Relaxed point defects in LuBr3Sb (P-3)

Each is one defect in a periodic cell, named by the atoms that it adds and removes. Nearby atoms may have rearranged, and its site needn't be the most stable one. Unless it was free, the lattice is the bulk crystal's, which may come from another functional.

Lu in place of one Br atom (Br53Lu19Sb18, charge +2), loosely relaxed in r2SCAN+rVV10:
90
Lattice="10.4248 6.0188 0 0 12.0375 0 0 0 24.1781" pbc="T T T"
Br 2.253 3.9 1.56
Br 5.942 6.017 1.576
Br 9.209 8.141 1.566
Br 2.249 8.153 1.588
Br 5.722 9.913 1.573
Br 2.455 12.04 1.566
Br 9.41 12.031 1.571
Br 5.735 14.148 1.555
Br 9.202 15.935 1.58
Br 4.612 4.061 4.641
Br 1.225 1.935 4.803
Br 1.209 6.068 4.839
Br 8.224 6.099 4.845
Br 4.645 7.89 4.845
Br 7.977 10.011 4.792
Br 4.684 12.115 4.796
Br 8.239 13.96 4.836
Br 1.295 10.066 5.075
Lu 3.572 2.141 6.179
Lu 3.496 5.877 6.318
Lu 6.909 8.014 6.327
Lu 6.953 12.033 6.31
Lu 0.012 0.062 6.387
Lu 0.046 8 6.391
Br 5.755 6.054 7.922
Br 5.886 10.038 7.9
Br 5.754 13.991 7.869
Br 9.195 8.005 7.952
Br 9.19 12.109 7.953
Br 9.511 16.077 7.994
Br 2.201 7.522 8.113
Br 2.191 12.78 8.167
Lu 2.152 3.678 9.235
Sb 4.614 8.087 11.081
Sb 4.635 12.047 11.134
Sb 8.162 14.116 11.094
Sb 8.119 6.008 11.212
Sb 1.178 10.019 11.225
Sb 8.111 10.022 11.175
Sb 4.483 3.989 11.272
Sb 1.184 5.831 11.368
Sb 1.083 1.928 11.582
Sb 5.72 6.074 12.757
Sb 2.362 7.972 12.821
Sb 5.773 10.039 12.814
Sb 9.176 12.082 12.827
Sb 5.851 14.026 12.771
Sb 9.279 16.046 12.895
Sb 9.057 8.051 12.997
Sb 2.455 11.895 12.962
Sb 2.331 3.932 13.159
Br 1.012 2.013 16.171
Br 4.717 4.15 16.164
Br 1.224 5.921 16.177
Br 8.173 5.916 16.184
Br 4.506 8.044 16.171
Br 1.224 10.143 16.181
Br 8.184 10.171 16.172
Br 4.71 11.939 16.179
Br 7.97 14.059 16.175
Lu 0.002 0 17.789
Lu 0.001 4.025 17.795
Lu 6.952 4.021 17.792
Lu 3.484 6.032 17.781
Lu 3.481 10.045 17.788
Lu 6.958 12.052 17.791
Br 2.269 4.123 19.314
Br 5.739 5.937 19.321
Br 2.439 8.034 19.318
Br 9.387 8.032 19.321
Br 5.741 10.143 19.321
Br 2.267 11.961 19.316
Br 9.22 11.959 19.325
Br 5.905 14.054 19.324
Br 9.213 16.155 19.325
Br 1.227 2.117 22.579
Br 4.703 3.905 22.588
Br 1.038 6.026 22.592
Br 7.987 6.023 22.591
Br 4.7 8.13 22.594
Br 1.224 9.919 22.59
Br 8.171 9.923 22.588
Br 4.51 12.036 22.589
Br 8.183 14.155 22.591
Lu 3.477 2.007 24.151
Lu 0.003 4.012 24.151
Lu 0.006 8.027 24.169
Lu 6.954 8.028 24.162
Lu 3.476 10.03 24.16
Lu 6.958 16.051 24.157

Lu in place of one Br atom (Br53Lu19Sb18, charge +4), relaxed in r2SCAN+rVV10:
90
Lattice="10.4248 6.0188 0 0 12.0375 0 0 0 24.1781" pbc="T T T"
Br 2.262 3.873 1.537
Br 5.99 6.019 1.536
Br 9.232 8.125 1.504
Br 2.297 8.191 1.542
Br 5.797 9.947 1.453
Br 2.498 12.027 1.498
Br 9.453 12.035 1.545
Br 5.754 14.158 1.525
Br 9.242 15.937 1.548
Br 4.906 11.908 4.436
Br 4.521 4.004 4.484
Br 4.888 8.094 4.479
Br 1.285 1.679 4.626
Br 8.4 6.057 4.718
Br 1.318 6.318 4.675
Br 8.282 10.016 4.652
Br 8.376 13.977 4.69
Br 1.728 10.025 5.693
Lu 3.724 13.838 5.745
Lu 3.75 6.16 5.824
Lu 7.1 8.059 6.11
Lu 7.094 11.968 6.104
Lu 0.013 0.038 6.427
Lu 10.406 14.01 6.386
Br 5.773 13.954 7.529
Br 5.813 6.09 7.587
Br 6.005 10.018 7.705
Br 9.149 7.916 7.95
Br 9.147 12.157 7.934
Br 9.361 16.042 7.937
Br 2.244 1.593 8.121
Br 2.263 6.173 8.174
Lu 1.933 3.894 9.836
Sb 4.451 8.071 11.107
Sb 4.576 12.113 11.055
Sb 1.061 10.043 11.288
Sb 8.116 14.067 11.302
Sb 4.422 4.023 11.436
Sb 8.007 5.996 11.382
Sb 8.058 9.984 11.408
Sb 0.879 1.94 11.842
Sb 0.93 5.93 11.795
Sb 5.557 10.081 12.807
Sb 5.587 6.155 12.89
Sb 5.736 13.994 12.871
Sb 2.284 8.095 12.986
Sb 2.467 11.883 12.961
Sb 9.22 16.047 13.051
Sb 8.915 12.057 13.195
Sb 8.871 7.993 13.272
Sb 2.263 3.928 13.37
Br 0.971 2.027 16.216
Br 4.691 4.169 16.205
Br 1.18 5.932 16.207
Br 8.133 5.915 16.243
Br 4.479 8.066 16.177
Br 1.207 10.198 16.186
Br 4.694 11.969 16.208
Br 7.917 14.073 16.223
Br 8.125 10.148 16.257
Lu 3.461 6.067 17.82
Lu 3.458 10.072 17.814
Lu 6.914 4.032 17.873
Lu 10.394 6.023 17.858
Lu 10.394 10.057 17.869
Lu 6.915 12.07 17.868
Br 2.263 4.134 19.332
Br 2.386 8.064 19.323
Br 2.249 11.981 19.343
Br 5.71 5.975 19.355
Br 9.354 8.039 19.374
Br 5.71 10.134 19.353
Br 9.198 11.992 19.364
Br 5.85 14.068 19.383
Br 9.203 16.131 19.359
Br 1.243 2.113 22.544
Br 8.041 6.001 22.545
Br 4.718 8.095 22.539
Br 1.238 9.933 22.549
Br 8.197 9.939 22.54
Br 4.553 12.055 22.527
Br 4.726 3.939 22.576
Br 1.09 6.026 22.574
Br 8.201 14.121 22.58
Lu 0.021 4.015 24.095
Lu 0.044 8.03 24.116
Lu 6.992 8.016 24.063
Lu 3.519 10.033 24.056
Lu 3.5 14.047 24.076
Lu 7.001 16.044 24.104

Lu in place of one Br atom (Br53Lu19Sb18, charge -2), loosely relaxed in r2SCAN+rVV10:
90
Lattice="10.4248 6.0188 0 0 12.0375 0 0 0 24.1781" pbc="T T T"
Lu 10.327 9.94 0.052
Lu 3.408 9.972 0.054
Lu 3.428 14.006 0.116
Lu 10.36 14 0.061
Lu 6.858 7.858 0.169
Lu 6.813 15.928 0.438
Br 2.249 11.931 1.536
Br 2.151 3.885 1.615
Br 2.222 8.039 1.59
Br 5.658 9.896 1.608
Br 9.366 11.966 1.639
Br 9.322 15.999 1.589
Br 9.141 8.055 1.674
Br 5.687 5.971 1.855
Br 5.395 14.074 2.026
Lu 6.163 3.793 4.179
Br 8.422 14.089 4.501
Br 1.298 1.965 4.659
Br 1.294 6.146 4.682
Br 4.741 7.954 4.693
Br 1.121 10.082 4.715
Br 7.917 10.217 4.656
Br 8.128 6.068 4.752
Br 4.399 11.773 4.852
Lu 3.85 2.235 5.978
Lu 6.745 12.466 6.025
Lu 3.651 5.854 6.118
Lu 0.188 8.039 6.314
Lu 6.944 8.265 6.282
Lu 0.2 12.134 6.28
Br 2.53 4.015 7.731
Br 9.268 8.042 7.726
Br 9.096 12.282 7.665
Br 5.838 6.223 7.798
Br 2.401 7.862 7.801
Br 5.956 10.206 7.804
Br 2.33 12.313 7.822
Br 9.454 16.113 7.772
Br 5.661 13.905 8.068
Sb 4.663 4.048 11.133
Sb 1.179 2.047 11.153
Sb 1.137 6.036 11.151
Sb 8.139 6.05 11.161
Sb 4.641 8.055 11.191
Sb 1.188 10.062 11.157
Sb 8.1 10.059 11.21
Sb 4.652 12.019 11.21
Sb 8.123 14.066 11.158
Sb 2.346 4.043 12.802
Sb 5.824 6.036 12.817
Sb 2.301 8.036 12.816
Sb 9.299 8.044 12.835
Sb 2.309 12.072 12.839
Sb 9.269 12.068 12.844
Sb 5.794 14.073 12.808
Sb 9.291 16.07 12.809
Sb 5.797 10.02 12.899
Br 1.038 2.015 16.315
Br 4.706 4.121 16.307
Br 1.221 5.907 16.296
Br 8.166 5.919 16.303
Br 4.524 8.027 16.301
Br 1.217 10.139 16.312
Br 8.178 10.151 16.318
Br 4.702 11.944 16.295
Br 7.997 14.051 16.321
Lu 0.01 4.017 17.893
Lu 6.961 4.02 17.888
Lu 3.474 6.018 17.868
Lu 10.418 6.018 17.878
Lu 3.487 10.037 17.866
Lu 6.942 12.042 17.887
Br 5.72 5.906 19.448
Br 2.452 8.023 19.431
Br 2.26 11.929 19.435
Br 2.266 4.125 19.455
Br 9.393 8.024 19.451
Br 5.725 10.148 19.462
Br 9.198 11.929 19.454
Br 5.926 14.048 19.46
Br 9.194 16.185 19.482
Br 1.203 9.782 22.576
Br 1.168 2.052 22.683
Br 0.92 5.942 22.653
Br 4.641 8.027 22.708
Br 8.043 9.784 22.726
Br 4.519 12.01 22.741
Br 4.684 3.853 22.813
Br 7.811 5.841 22.828
Br 7.981 14.031 22.919

Lu in place of one Br atom (Br53Lu19Sb18, charge +1, atomic moments summing to 0.4 μB), relaxed in r2SCAN+rVV10:
90
Lattice="10.4248 6.0188 0 0 12.0375 0 0 0 24.1781" pbc="T T T"
Br 2.257 3.905 1.549
Br 5.738 14.148 1.546
Br 5.938 6.016 1.565
Br 2.253 8.149 1.579
Br 9.212 8.14 1.557
Br 5.724 9.914 1.567
Br 2.454 12.039 1.56
Br 9.411 12.031 1.565
Br 9.206 15.94 1.569
Br 4.586 4.083 4.645
Br 1.22 1.945 4.768
Br 8.214 6.129 4.802
Br 7.972 10.032 4.769
Br 4.689 12.139 4.78
Br 8.24 13.959 4.803
Br 1.224 6.055 4.857
Br 4.634 7.858 4.856
Br 1.237 10.072 4.99
Lu 3.545 2.16 6.193
Lu 6.908 8.034 6.317
Lu 6.95 12.054 6.31
Lu 0.007 0.071 6.357
Lu 3.481 5.854 6.407
Lu 0.048 8.006 6.376
Br 5.76 14.015 7.842
Br 5.793 6.065 7.907
Br 9.198 8.013 7.908
Br 5.894 10.052 7.89
Br 9.192 12.127 7.928
Br 9.478 16.085 7.939
Br 2.23 7.676 8.056
Br 2.178 12.693 8.107
Lu 2.249 3.557 9.325
Sb 4.618 12.135 11.05
Sb 4.652 8.044 11.099
Sb 8.16 14.049 11.104
Sb 8.121 5.96 11.159
Sb 8.11 9.937 11.229
Sb 1.219 10.007 11.155
Sb 4.518 4.039 11.262
Sb 1.164 5.828 11.316
Sb 1.022 1.949 11.587
Sb 2.358 7.958 12.769
Sb 5.699 10.098 12.757
Sb 9.19 12.019 12.832
Sb 5.831 14.051 12.751
Sb 9.319 16.013 12.819
Sb 5.866 6.171 12.864
Sb 2.468 11.901 12.884
Sb 2.339 3.948 13.101
Sb 8.922 7.92 13.059
Br 1.015 2.012 16.204
Br 4.713 4.147 16.203
Br 1.216 5.935 16.22
Br 8.175 5.905 16.239
Br 4.504 8.047 16.204
Br 1.222 10.145 16.216
Br 8.173 10.158 16.208
Br 4.701 11.955 16.224
Br 7.98 14.059 16.216
Lu 0 4.024 17.802
Lu 6.949 4.017 17.818
Lu 3.484 6.036 17.795
Lu 3.48 10.048 17.801
Lu 0.005 12.039 17.81
Lu 6.956 12.05 17.804
Br 2.264 4.128 19.34
Br 5.731 5.931 19.359
Br 2.447 8.036 19.353
Br 9.395 8.035 19.355
Br 5.739 10.144 19.35
Br 9.213 11.946 19.357
Br 2.264 11.951 19.357
Br 5.914 14.046 19.365
Br 9.21 16.163 19.367
Br 1.23 2.118 22.579
Br 4.705 3.902 22.587
Br 1.037 6.026 22.591
Br 7.988 6.025 22.591
Br 4.702 8.131 22.594
Br 1.225 9.917 22.592
Br 8.171 9.922 22.588
Br 4.51 12.036 22.589
Br 8.185 14.155 22.592
Lu 0.004 4.012 24.15
Lu 0.007 8.026 24.17
Lu 6.954 8.028 24.163
Lu 3.478 10.029 24.161
Lu 3.478 14.044 24.153
Lu 6.958 16.051 24.156

Lu in place of one Br atom (Br53Lu19Sb18, charge +3, atomic moments summing to 0.4 μB), loosely relaxed in r2SCAN+rVV10:
90
Lattice="10.4248 6.0188 0 0 12.0375 0 0 0 24.1781" pbc="T T T"
Br 2.286 3.891 1.539
Br 5.994 6.018 1.543
Br 9.246 8.139 1.529
Br 5.77 9.92 1.529
Br 2.5 12.041 1.535
Br 9.46 12.037 1.549
Br 5.782 14.15 1.515
Br 2.284 8.172 1.56
Br 9.241 15.933 1.552
Br 4.654 4.005 4.536
Br 4.8 12.105 4.649
Br 4.802 7.918 4.674
Br 8.122 10.014 4.697
Br 1.312 1.815 4.773
Br 8.408 6.068 4.823
Br 1.319 6.159 4.782
Br 8.418 13.946 4.831
Br 1.633 10.004 5.568
Lu 3.689 5.948 6.093
Lu 3.686 14.078 6.068
Lu 7.055 8.028 6.221
Lu 7.04 11.995 6.214
Lu 0.089 0.058 6.489
Lu 0.094 7.913 6.501
Br 5.836 6.072 7.785
Br 5.943 10.01 7.777
Br 5.835 13.971 7.759
Br 9.217 8.013 7.974
Br 9.184 12.024 7.981
Br 9.457 16.028 7.983
Br 2.211 6.779 8.305
Br 2.234 13.171 8.274
Lu 1.972 3.941 9.346
Sb 4.466 8.097 11.088
Sb 4.603 12.026 11.088
Sb 8.04 6.019 11.233
Sb 1.081 10.034 11.209
Sb 8.123 14.083 11.159
Sb 4.334 4.015 11.276
Sb 7.966 10.011 11.318
Sb 0.961 2.061 11.625
Sb 1.002 5.82 11.645
Sb 5.613 6.086 12.735
Sb 5.748 14.041 12.735
Sb 2.248 8.034 12.884
Sb 5.577 10.031 12.881
Sb 2.379 11.958 12.866
Sb 9.208 16.065 12.919
Sb 8.958 12.077 13.026
Sb 8.97 8.02 13.084
Sb 2.306 3.913 13.307
Br 0.962 2.028 16.182
Br 4.681 4.17 16.179
Br 1.177 5.922 16.18
Br 8.132 5.92 16.194
Br 4.451 8.047 16.169
Br 1.192 10.187 16.156
Br 8.125 10.157 16.206
Br 4.672 11.959 16.18
Br 7.908 14.07 16.18
Lu 6.912 4.035 17.817
Lu 3.441 6.046 17.806
Lu 10.386 6.027 17.807
Lu 3.435 10.061 17.788
Lu 10.379 10.054 17.826
Lu 6.907 12.066 17.817
Br 2.235 4.121 19.32
Br 5.703 5.962 19.329
Br 9.344 8.037 19.337
Br 2.378 8.053 19.311
Br 5.697 10.137 19.318
Br 2.232 11.976 19.317
Br 9.183 11.986 19.329
Br 5.859 14.068 19.342
Br 9.19 16.141 19.32
Br 1.26 2.116 22.558
Br 4.738 3.92 22.571
Br 1.084 6.027 22.57
Br 8.033 6.026 22.556
Br 4.731 8.121 22.569
Br 1.257 9.931 22.567
Br 8.204 9.94 22.565
Br 4.55 12.042 22.555
Br 8.216 14.144 22.564
Lu 0.04 4.017 24.115
Lu 0.044 8.031 24.127
Lu 6.996 8.029 24.112
Lu 3.516 10.035 24.114
Lu 3.517 14.046 24.11
Lu 7.007 16.053 24.111

Lu in place of one Br atom (Br53Lu19Sb18, charge -1, atomic moments summing to 0.5 μB), loosely relaxed in r2SCAN+rVV10:
90
Lattice="10.4248 6.0188 0 0 12.0375 0 0 0 24.1781" pbc="T T T"
Lu 3.397 9.966 0.033
Lu 10.321 9.965 0.037
Lu 10.372 13.989 0.038
Lu 6.85 7.927 0.113
Lu 3.366 13.98 0.09
Lu 6.876 15.951 0.452
Br 2.258 11.932 1.548
Br 2.146 3.871 1.603
Br 2.233 8.026 1.567
Br 9.121 8.089 1.643
Br 5.649 9.92 1.582
Br 9.356 11.975 1.614
Br 9.379 16.006 1.578
Br 5.653 6.027 1.758
Br 5.467 13.988 1.914
Lu 6.18 3.759 4.172
Br 8.444 14.046 4.493
Br 1.287 1.972 4.645
Br 1.297 6.144 4.687
Br 8.126 6.068 4.747
Br 4.736 7.945 4.688
Br 1.118 10.081 4.721
Br 7.921 10.201 4.654
Br 4.404 11.751 4.86
Lu 6.757 12.438 6.033
Lu 3.821 14.237 5.991
Lu 3.627 5.889 6.155
Lu 0.188 8.042 6.331
Lu 6.942 8.254 6.286
Lu 0.194 12.138 6.282
Br 2.536 4.013 7.739
Br 9.261 8.032 7.737
Br 9.104 12.276 7.685
Br 5.842 6.203 7.793
Br 2.394 7.89 7.833
Br 5.947 10.206 7.801
Br 2.329 12.291 7.826
Br 9.446 16.117 7.77
Br 5.676 13.934 8.035
Sb 1.176 2.046 11.164
Sb 4.661 4.049 11.166
Sb 1.155 6.04 11.168
Sb 8.134 6.047 11.178
Sb 4.654 8.054 11.197
Sb 1.188 10.063 11.167
Sb 8.111 10.061 11.194
Sb 4.652 12.036 11.202
Sb 8.126 14.072 11.175
Sb 2.342 4.043 12.822
Sb 5.821 6.041 12.84
Sb 2.317 8.043 12.826
Sb 9.291 8.05 12.836
Sb 2.316 12.073 12.839
Sb 9.274 12.066 12.843
Sb 5.8 14.071 12.826
Sb 9.297 16.073 12.829
Sb 5.81 10.038 12.878
Br 1.033 2.01 16.335
Br 4.705 4.12 16.323
Br 1.218 5.908 16.327
Br 8.17 5.909 16.337
Br 4.511 8.029 16.323
Br 1.219 10.146 16.321
Br 8.173 10.142 16.327
Br 4.695 11.938 16.329
Br 7.984 14.052 16.336
Lu 6.947 4.013 17.91
Lu 3.478 6.016 17.883
Lu 3.472 10.032 17.887
Lu 10.423 10.031 17.899
Lu 6.949 12.038 17.893
Lu 10.423 18.054 17.897
Br 2.443 8.019 19.443
Br 2.256 4.127 19.459
Br 5.712 5.9 19.474
Br 9.392 8.021 19.461
Br 5.719 10.148 19.459
Br 2.251 11.923 19.462
Br 9.191 11.919 19.47
Br 5.93 14.039 19.474
Br 9.196 16.175 19.48
Br 0.933 5.942 22.629
Br 1.187 9.799 22.572
Br 1.136 2.037 22.668
Br 4.643 8.066 22.654
Br 8.058 9.816 22.672
Br 4.46 12.006 22.692
Br 4.695 3.824 22.847
Br 7.843 5.87 22.846
Br 8 14.054 22.89

Sb in place of one Lu atom (Br54Lu17Sb19, charge -2), loosely relaxed in r2SCAN+rVV10:
90
Lattice="10.4248 6.0188 0 0 12.0375 0 0 0 24.1781" pbc="T T T"
Br 2.228 3.889 1.514
Br 5.954 6.01 1.54
Br 2.238 8.145 1.547
Br 9.215 8.153 1.515
Br 5.725 9.892 1.543
Br 2.469 12.034 1.547
Br 9.416 12.009 1.519
Br 5.714 14.178 1.543
Br 9.186 15.904 1.538
Br 4.47 4.038 4.746
Br 1.219 1.906 4.778
Br 1.215 6.146 4.771
Br 8.186 6.166 4.755
Br 4.687 7.932 4.771
Br 1.023 10.051 4.788
Br 7.976 10.062 4.768
Br 4.7 12.164 4.785
Br 8.186 13.921 4.758
Lu 3.476 2.033 6.344
Lu 3.464 6.034 6.342
Lu 6.95 8.049 6.33
Lu 10.417 6.038 6.359
Lu 6.953 12.057 6.359
Lu 10.422 14.053 6.353
Br 2.46 4.028 7.929
Br 5.725 6.151 7.874
Br 2.248 7.929 7.916
Br 9.185 7.923 7.921
Br 5.924 10.048 7.917
Br 2.25 12.184 7.917
Br 9.2 12.165 7.93
Br 5.761 14.016 7.868
Br 9.347 16.06 7.887
Sb 1.111 10.068 11.209
Sb 4.681 12.241 11.203
Sb 5.035 4.3 11.32
Sb 7.716 5.778 11.319
Sb 4.589 8.152 11.414
Sb 1.046 2.03 11.464
Sb 1.236 5.942 11.482
Sb 8.135 9.883 11.485
Sb 8.17 13.988 11.534
Sb 2.401 11.986 12.876
Sb 2.221 8.143 13.005
Sb 5.704 10.247 12.979
Sb 5.744 14.186 13.023
Sb 9.296 16.126 13.002
Sb 9.319 11.899 13.077
Sb 2.352 3.916 13.16
Sb 5.702 6.259 13.247
Sb 9.275 7.99 13.269
Sb 0.126 3.88 15.164
Br 1.534 6.435 16.045
Br 1.292 1.529 16.102
Br 7.663 9.951 16.183
Br 7.925 13.984 16.232
Br 4.705 4.129 16.264
Br 8.182 5.823 16.304
Br 1.192 10.019 16.429
Br 4.626 11.997 16.421
Br 4.657 8.072 16.451
Lu 3.395 5.954 17.925
Lu 3.477 10.029 17.912
Lu 7.072 11.923 17.916
Lu 6.925 15.973 17.877
Lu 10.373 6.051 17.986
Br 2.259 4.097 19.316
Br 5.783 5.892 19.401
Br 9.351 7.924 19.43
Br 9.199 11.959 19.375
Br 5.852 14.004 19.396
Br 9.201 16.008 19.4
Br 2.496 8.013 19.523
Br 5.694 10.172 19.544
Br 2.225 11.89 19.524
Br 1.041 6.029 22.55
Br 1.237 2.095 22.553
Br 4.692 3.903 22.567
Br 8.001 6.008 22.574
Br 4.683 8.096 22.609
Br 1.209 9.937 22.604
Br 8.154 9.911 22.551
Br 4.539 12.029 22.607
Br 8.16 14.123 22.582
Lu 0.001 4.008 24.049
Lu 3.473 2.008 24.107
Lu 6.965 8.016 24.105
Lu 3.477 10.023 24.126
Lu 10.42 14.026 24.107
Lu 6.949 16.043 24.099

Sb in place of one Lu atom (Br54Lu17Sb19, charge -1, atomic moments summing to 0.5 μB), relaxed in r2SCAN+rVV10:
90
Lattice="10.4248 6.0188 0 0 12.0375 0 0 0 24.1781" pbc="T T T"
Br 2.234 3.897 1.519
Br 5.944 6.012 1.543
Br 9.215 8.149 1.521
Br 5.725 9.903 1.547
Br 2.461 12.036 1.547
Br 9.41 12.01 1.524
Br 5.717 14.172 1.546
Br 9.192 15.913 1.543
Br 2.244 8.141 1.55
Br 4.479 4.039 4.741
Br 1.209 1.918 4.77
Br 1.206 6.138 4.764
Br 8.18 6.163 4.753
Br 4.681 7.95 4.763
Br 1.033 10.047 4.781
Br 7.983 10.06 4.765
Br 4.694 12.159 4.779
Br 8.175 13.932 4.753
Lu 3.471 2.034 6.317
Lu 3.462 6.04 6.313
Lu 10.418 6.036 6.333
Lu 6.946 8.052 6.313
Lu 6.95 12.057 6.335
Lu 10.416 14.052 6.327
Br 2.471 4.033 7.923
Br 5.719 6.151 7.867
Br 2.233 7.913 7.917
Br 9.18 7.91 7.921
Br 5.937 10.051 7.924
Br 2.246 12.19 7.915
Br 9.191 12.176 7.93
Br 5.746 14 7.87
Br 9.353 16.062 7.883
Sb 1.081 10.093 11.199
Sb 4.685 12.223 11.221
Sb 5.078 4.268 11.304
Sb 7.656 5.74 11.273
Sb 4.565 8.137 11.358
Sb 1.08 1.988 11.505
Sb 1.187 5.919 11.499
Sb 8.146 9.882 11.539
Sb 8.163 13.978 11.576
Sb 2.425 11.95 12.926
Sb 2.209 8.157 12.977
Sb 5.68 10.208 12.993
Sb 9.277 16.167 13.014
Sb 5.746 14.177 13.065
Sb 2.259 3.941 13.247
Sb 5.675 6.302 13.244
Sb 9.309 11.929 13.165
Sb 9.336 8.056 13.349
Sb 0.08 3.933 15.426
Br 1.56 6.39 15.999
Br 7.648 9.911 16.129
Br 1.346 1.595 16.158
Br 4.746 4.14 16.244
Br 7.935 13.979 16.214
Br 8.203 5.819 16.289
Br 4.617 8.066 16.407
Br 1.208 10.077 16.397
Br 4.64 11.976 16.385
Lu 3.432 5.941 17.939
Lu 3.478 10.026 17.917
Lu 7.068 11.914 17.908
Lu 6.956 15.972 17.878
Lu 10.377 6.062 18.012
Br 2.239 4.05 19.206
Br 9.27 11.922 19.228
Br 9.325 7.985 19.343
Br 5.788 5.878 19.4
Br 5.891 13.985 19.38
Br 9.219 16.023 19.407
Br 2.471 8 19.487
Br 5.712 10.143 19.516
Br 2.242 11.895 19.512
Br 1.238 2.101 22.555
Br 4.696 3.901 22.572
Br 1.034 6.028 22.553
Br 8 6.011 22.586
Br 4.683 8.101 22.611
Br 1.209 9.934 22.608
Br 8.157 9.911 22.557
Br 4.538 12.03 22.612
Br 8.162 14.124 22.59
Lu 3.472 2.01 24.118
Lu 0.002 4.007 24.065
Lu 6.961 8.021 24.12
Lu 3.476 10.025 24.136
Lu 10.422 14.026 24.122
Lu 6.951 16.044 24.115

Sb in place of one Lu atom (Br54Lu17Sb19, charge -3, atomic moments summing to 0.5 μB), relaxed in r2SCAN+rVV10:
90
Lattice="10.4248 6.0188 0 0 12.0375 0 0 0 24.1781" pbc="T T T"
Br 2.229 3.857 1.525
Br 9.217 8.116 1.534
Br 9.411 11.962 1.526
Br 5.949 5.965 1.56
Br 2.237 8.109 1.567
Br 5.727 9.858 1.554
Br 2.46 11.989 1.559
Br 5.709 14.142 1.568
Br 9.194 15.871 1.552
Br 1.194 1.938 4.717
Br 4.428 4.082 4.689
Br 1.169 6.19 4.721
Br 8.161 6.202 4.712
Br 4.65 7.99 4.701
Br 1.007 10.095 4.745
Br 7.941 10.107 4.71
Br 4.664 12.201 4.747
Br 8.152 13.964 4.704
Lu 3.441 2.082 6.301
Lu 3.425 6.094 6.275
Lu 10.392 6.085 6.318
Lu 6.914 8.095 6.273
Lu 6.923 12.103 6.316
Lu 10.381 14.108 6.308
Br 5.687 6.192 7.789
Br 9.158 7.983 7.844
Br 5.733 14.068 7.803
Br 9.324 16.111 7.839
Br 2.424 4.085 7.861
Br 2.206 7.96 7.862
Br 5.911 10.089 7.869
Br 2.222 12.237 7.871
Br 9.18 12.193 7.853
Sb 7.584 5.839 11.036
Sb 4.978 4.384 11.205
Sb 1.138 10.177 11.155
Sb 4.679 12.271 11.166
Sb 8.194 14.027 11.228
Sb 0.953 2.108 11.433
Sb 4.46 8.222 11.418
Sb 1.044 6.046 11.508
Sb 8.082 9.914 11.61
Sb 9.179 16.224 12.736
Sb 2.385 12.11 12.843
Sb 5.845 14.266 12.832
Sb 2.087 8.228 13.007
Sb 5.596 10.292 13.006
Sb 2.319 3.997 13.086
Sb 5.733 6.318 13.122
Sb 9.165 12.031 13.185
Sb 9.283 7.979 13.358
Sb 0.146 3.941 15.026
Br 1.667 6.4 16.1
Br 1.428 1.469 16.341
Br 4.811 4.084 16.319
Br 7.729 9.929 16.251
Br 7.998 13.933 16.334
Br 8.264 5.758 16.382
Br 1.237 9.93 16.543
Br 4.683 11.945 16.531
Br 4.775 8.004 16.553
Lu 3.469 5.881 17.968
Lu 3.535 9.949 17.972
Lu 7.135 11.854 17.978
Lu 7.013 15.925 17.953
Lu 0.043 12.043 18.053
Br 2.345 4.044 19.415
Br 5.839 5.823 19.486
Br 9.24 11.896 19.494
Br 5.919 13.949 19.471
Br 9.268 15.96 19.503
Br 9.384 7.842 19.558
Br 2.558 7.932 19.597
Br 5.749 10.112 19.634
Br 2.292 11.767 19.648
Br 1.242 2.046 22.572
Br 4.693 3.861 22.598
Br 1.056 5.988 22.58
Br 8.015 5.961 22.613
Br 4.681 8.038 22.642
Br 1.208 9.889 22.629
Br 8.15 9.868 22.58
Br 4.562 11.989 22.648
Br 8.154 14.068 22.613
Lu 0.005 3.96 24.052
Lu 6.966 7.97 24.123
Lu 3.478 9.978 24.136
Lu 3.471 14.003 24.123
Lu 10.419 13.981 24.12
Lu 6.953 15.996 24.116
